Relaxed structures from a DFT study of gaseous Al(tBu)2; name: bis(tert-butyl)aluminium

They can include metastable forms and fragments. An ion may have rearranged or come apart. Learned potentials proposed many of the starting structures.

The neutral form of Al(tBu)2 (1 Al, 8 C and 18 H atoms, doublet), relaxed in ωB97X-D3(BJ):
27
pbc="F F F"
Al -0.821 -0.883 -0.275
C 1.134 -2.02 -2.149
C 0.878 -0.735 -1.347
C 2.078 -0.462 -0.426
C 0.702 0.443 -2.325
H 2.048 -1.921 -2.766
H 1.276 -2.894 -1.491
H 0.299 -2.254 -2.83
H 1.964 0.476 0.142
H 2.235 -1.275 0.303
H 3.009 -0.373 -1.018
H 0.541 1.401 -1.803
H 1.606 0.563 -2.954
H -0.148 0.288 -3.012
C -0.348 -0.063 2.442
C -1.199 0.39 1.24
C -2.684 0.351 1.631
C -0.813 1.826 0.85
H 0.733 -0.029 2.227
H -0.595 -1.091 2.761
H -0.528 0.596 3.314
H -2.88 1.023 2.489
H -3.337 0.675 0.803
H -3.006 -0.662 1.925
H 0.257 1.918 0.601
H -1.014 2.523 1.687
H -1.389 2.19 -0.018

The cation of Al(tBu)2 (1 Al, 8 C and 18 H atoms, charge +1, singlet), relaxed in ωB97X-D3(BJ):
27
pbc="F F F"
Al -0.018 -0.003 -0.006
C -0.014 -0.659 2.746
C -0.671 0.348 1.783
C -0.286 1.793 2.157
C -2.203 0.177 1.774
H 1.084 -0.565 2.772
H -0.267 -1.704 2.502
H -0.378 -0.471 3.772
H 0.805 1.95 2.168
H -0.654 2.015 3.174
H -0.737 2.539 1.482
H -2.703 0.882 1.089
H -2.512 -0.847 1.505
H -2.597 0.376 2.786
C 0.108 0.725 -2.743
C 0.658 -0.351 -1.788
C 2.197 -0.28 -1.714
C 0.197 -1.756 -2.221
H 0.501 0.544 -3.759
H -0.992 0.703 -2.815
H 0.417 1.744 -2.456
H 2.618 -0.476 -2.715
H 2.56 0.713 -1.401
H 2.623 -1.036 -1.033
H 0.571 -2.549 -1.552
H -0.9 -1.84 -2.279
H 0.592 -1.972 -3.229

The anion of Al(tBu)2 (1 Al, 8 C and 18 H atoms, charge -1, singlet), relaxed in ωB97X-D3(BJ):
27
pbc="F F F"
Al -1.012 -1.094 -0.34
C 1.176 -1.974 -2.122
C 0.841 -0.728 -1.293
C 2.025 -0.437 -0.367
C 0.646 0.447 -2.259
H 2.1 -1.83 -2.728
H 1.334 -2.86 -1.48
H 0.355 -2.233 -2.814
H 1.891 0.494 0.206
H 2.181 -1.251 0.365
H 2.978 -0.334 -0.937
H 0.487 1.402 -1.73
H 1.527 0.584 -2.927
H -0.23 0.29 -2.918
C -0.321 -0.096 2.368
C -1.173 0.368 1.181
C -2.64 0.392 1.63
C -0.771 1.792 0.788
H 0.759 -0.055 2.149
H -0.556 -1.14 2.654
H -0.496 0.53 3.273
H -2.796 1.079 2.494
H -3.31 0.724 0.816
H -2.988 -0.612 1.93
H 0.297 1.87 0.529
H -0.958 2.516 1.616
H -1.346 2.154 -0.085
